Relaxed surfaces of La2Rh2Ga (Cmce)

Miller indices refer to the conventional cell with roughly a = 6.0 Å, b = 9.8 Å, c = 7.6 Å. A slab's termination, or an adsorbate's site, needn't be the most stable one. Unless it was free, the lattice is the bulk crystal's, which may come from another functional.

A (010) slab with N added as an adsorbate (Ga4La8NRh8), relaxed in RPBE with the first 10 atoms held:
21
Lattice="6.0535 0 0 0 7.6312 0 0 0 23.8191" pbc="T T F"
La 0 4.183 6.668
La 3.027 7.264 6.668
Rh 1.513 1.908 7.81
Rh 4.54 1.908 7.81
Ga 3.027 3.922 7.891
Ga 0 7.525 7.891
Rh 1.513 5.723 8.852
Rh 4.54 5.723 8.852
La 3.027 0.757 10.03
La 0 3.059 10.03
La 3.048 4.506 11.573
La 6.033 6.941 11.573
Rh 1.513 1.908 12.344
Rh 4.54 1.908 12.424
Ga 3.043 0.098 13.341
Ga 6.038 3.717 13.341
Rh 1.513 5.723 13.649
Rh 4.54 5.723 13.633
La 0.217 0.498 15.135
La 2.81 3.317 15.135
N 1.513 1.908 16.01
